Relaxed surfaces of InSe (I4/mmm)

Miller indices refer to the conventional cell with roughly a = 4.1 Å, c = 11.4 Å. A slab's termination, or an adsorbate's site, needn't be the most stable one. Unless it was free, the lattice is the bulk crystal's, which may come from another functional.

A (110) slab (6 In and 6 Se atoms), relaxed in RPBE:
12
Lattice="6.049 0 0 -3.0245 5.8554 0 0 0 20.389" pbc="T T F"
Se 3.025 1.728 7.188
Se 0 4.127 7.188
In 0 1.471 7.347
In 3.025 4.384 7.347
In 3.025 1.451 10.195
Se 0 1.693 10.195
Se 3.025 4.162 10.195
In 0 4.405 10.195
In 0 1.471 13.042
In 3.025 4.384 13.042
Se 3.025 1.728 13.201
Se 0 4.127 13.201

A (110) slab (6 In and 6 Se atoms), relaxed in RPBE with the first 8 atoms held:
12
Lattice="6.049 0 0 -3.0245 5.8554 0 0 0 20.389" pbc="T T F"
Se 3.025 1.728 5.938
Se 0 4.127 5.938
In 0 1.471 6.097
In 3.025 4.384 6.097
In 3.025 1.451 8.945
Se 0 1.693 8.945
Se 3.025 4.162 8.945
In 0 4.405 8.945
In -0.363 1.423 11.792
In 3.388 4.444 11.791
Se 2.988 1.796 11.968
Se 0.038 4.074 11.958

A (001) slab (6 In and 6 Se atoms), relaxed in r2SCAN+rVV10 with the first 4 atoms held:
12
Lattice="4.1456 0 0 0 4.1456 0 0 0 28.7133" pbc="T T F"
In 2.073 2.073 12.897
Se 0 0 13.172
Se 2.073 2.073 15.541
In 0 0 15.816
In 0 0 7.217
Se 2.073 2.073 7.154
Se 0 0 9.87
In 2.073 2.073 10.033
In 0 0 18.68
Se 2.073 2.073 18.843
In 2.073 2.073 21.496
Se 0 0 21.559

A (211) slab (14 In and 14 Se atoms), relaxed in r2SCAN+rVV10 with the first 10 atoms held:
28
Lattice="6.4337 0 0 2.4269 8.3591 0 0 0 26.6144" pbc="T T F"
In 7.611 5.704 11.253
In 3.677 6.902 11.701
Se 6.03 8.03 12.124
Se 6.593 1.104 12.66
In 2.513 2.232 13.083
In 5.012 3.431 13.532
Se 7.366 4.559 13.954
Se 3.922 5.992 14.491
In 6.275 7.12 14.913
In 8.775 8.318 15.362
Se 6.802 3.081 6.998
In 2.436 4.484 7.912
In 5.222 4.968 8.14
Se 7.303 6.57 8.373
Se 4.04 7.956 8.957
In 6.51 1.72 9.33
In 3.842 0.815 9.654
Se 2.198 3.084 10.296
Se 5.242 4.573 10.853
Se 2.283 1.09 15.761
Se 5.327 2.579 16.318
In 3.683 4.848 16.96
In 7.448 3.943 17.285
Se 5.912 6.066 17.657
Se 2.649 7.452 18.241
In 2.303 0.695 18.474
In 5.089 1.179 18.702
Se 7.157 2.582 19.616

A (103) slab (12 In and 12 Se atoms), relaxed in r2SCAN+rVV10 with the first 10 atoms held:
24
Lattice="4.1456 0 0 -2.0728 8.4539 0 0 0 30.4477" pbc="T T F"
In 0 5.662 12.044
In 0 0.71 12.787
Se 2.073 4.323 13.651
Se 0 7.453 13.989
In 0 2.612 14.852
In 2.073 6.114 15.595
Se 2.073 1.274 16.459
Se 0 4.403 16.797
In 2.073 8.017 17.661
In 2.073 3.065 18.404
Se 0 2.381 7.741
Se 2.073 5.172 8.029
In 0 6.722 8.438
In 2.073 0.978 8.593
In 0 3.651 10.085
Se 2.073 7.302 10.915
Se 2.073 2.015 11.049
Se 0 6.711 19.398
Se 0 1.425 19.533
In 2.073 5.076 20.363
In 0 7.748 21.854
In 2.073 2.005 22.01
Se 0 3.554 22.419
Se 2.073 6.345 22.706

A (101) slab (8 In and 8 Se atoms), relaxed in r2SCAN+rVV10 with the first 6 atoms held:
16
Lattice="4.1456 0 0 -2.0728 6.0907 0 0 0 28.7895" pbc="T T F"
In 2.073 1.949 11.968
In 2.073 4.589 12.924
Se 0 0.985 13.823
Se 0 4.143 14.966
In 2.073 0.538 15.866
In 2.073 3.178 16.822
Se 2.073 1.174 6.913
In 0 0.156 8.354
In 2.073 3.407 8.373
Se 0 2.406 9.842
Se 0 5.581 11.047
Se 2.073 5.637 17.743
Se 0 2.721 18.948
In 2.073 1.72 20.417
In 0 4.971 20.435
Se 2.073 3.954 21.876

A (110) slab (10 In and 10 Se atoms), relaxed in r2SCAN+rVV10 with the first 4 atoms held:
20
Lattice="5.8627 0 0 -2.9314 5.7271 0 0 0 26.0655" pbc="T T F"
In 0 1.404 13.033
Se 2.931 1.679 13.033
Se 0 4.048 13.033
In 2.931 4.323 13.033
Se 2.931 1.698 7.129
Se 0 4.029 7.129
In 0 1.42 7.354
In 2.931 4.307 7.354
In 2.931 1.403 9.994
In 0 4.324 9.994
Se 0 1.674 10.123
Se 2.931 4.053 10.123
Se 0 1.674 15.943
Se 2.931 4.053 15.943
In 2.931 1.403 16.072
In 0 4.324 16.072
In 0 1.42 18.711
In 2.931 4.307 18.711
Se 2.931 1.698 18.937
Se 0 4.029 18.937

A (109) slab (18 In and 18 Se atoms), relaxed in r2SCAN+rVV10 with the first 16 atoms held:
36
Lattice="4.1456 0 0 -2.0728 19.5144 0 0 0 26.9458" pbc="T T F"
In 0 7.737 11.165
Se 0 16.439 11.259
Se 2.073 5.836 12.037
In 2.073 14.538 12.131
In 0 3.774 12.382
Se 0 12.476 12.476
Se 2.073 1.873 13.253
In 2.073 10.575 13.347
In 2.073 19.325 13.598
Se 0 8.513 13.693
Se 0 17.424 14.47
In 2.073 6.612 14.564
In 2.073 15.362 14.815
Se 0 4.55 14.909
Se 0 13.461 15.687
In 2.073 2.649 15.781
Se 0 1.967 7.136
In 2.073 0.225 7.747
Se 2.073 17.853 8.07
In 0 15.556 8.498
Se 2.073 13.409 9.359
In 0 2.582 9.749
In 0 11.68 10.017
Se 2.073 0.835 10.29
Se 2.073 9.753 10.488
In 2.073 18.262 10.877
In 2.073 11.638 16.069
Se 0 0.633 16.458
Se 0 9.55 16.656
In 0 18.22 16.929
In 2.073 7.804 17.197
Se 2.073 16.491 17.587
In 0 14.344 18.448
Se 2.073 12.047 18.876
In 0 10.161 19.199
Se 2.073 8.419 19.81

A (109) slab (18 In and 18 Se atoms), relaxed in r2SCAN+rVV10 with the first 12 atoms held:
36
Lattice="4.1456 0 0 -2.0728 19.5144 0 0 0 24.5125" pbc="T T F"
Se 2.073 9.799 10.82
In 2.073 18.501 10.914
In 0 7.737 11.165
Se 0 16.439 11.259
Se 2.073 5.836 12.037
In 2.073 14.538 12.131
In 0 3.774 12.382
Se 0 12.476 12.476
Se 2.073 1.873 13.253
In 2.073 10.575 13.347
In 2.073 19.325 13.598
Se 0 8.513 13.693
Se -0.151 2.023 7.072
Se 2.787 8.635 7.058
In 1.976 0.397 7.773
Se 1.438 5.036 8.077
In 0.707 9.989 8.079
Se 2.071 17.991 8.213
In -0.014 15.803 8.418
In -0.665 6.546 8.733
Se 2.107 13.742 9.518
In 0.175 2.936 9.624
In 0.007 12.03 9.876
Se 2.053 1.011 10.277
Se 0.02 17.3 14.235
In 2.066 6.281 14.637
In 1.898 15.376 14.889
Se -0.034 4.57 14.995
In 2.738 11.766 15.779
In 2.087 2.508 16.094
Se 0.002 0.32 16.3
In 1.366 8.323 16.434
Se 0.635 13.276 16.436
In 0.097 17.915 16.74
Se 2.224 16.289 17.441
Se -0.714 9.676 17.454

A (107) slab (14 In and 14 Se atoms), relaxed in r2SCAN+rVV10 with the first 10 atoms held:
28
Lattice="4.1456 0 0 -2.0728 15.5989 0 0 0 24.9144" pbc="T T F"
In 0 8.577 10.719
In 2.073 15.433 11.151
Se 2.073 6.75 11.736
Se 0 13.404 11.656
In 0 4.721 12.241
In 2.073 11.577 12.673
Se 0 9.548 13.178
Se 2.073 2.894 13.258
In 0 0.865 13.763
In 2.073 7.721 14.195
Se -0.001 2.157 6.978
In 2.072 0.662 7.805
Se 2.071 5.229 7.898
Se 2.073 14.281 8.43
In -0.002 6.745 8.565
In 0 12.389 9.188
In 0 3.472 9.458
Se 2.073 10.456 10.03
Se 2.072 1.602 10.261
Se 0 14.696 14.654
Se 0 5.842 14.885
In 2.073 12.826 15.456
In 2.073 3.908 15.726
In 2.075 9.552 16.35
Se 0 2.017 16.485
Se 0.002 11.068 17.016
In 2.074 0.037 17.109
Se 2.074 14.141 17.937
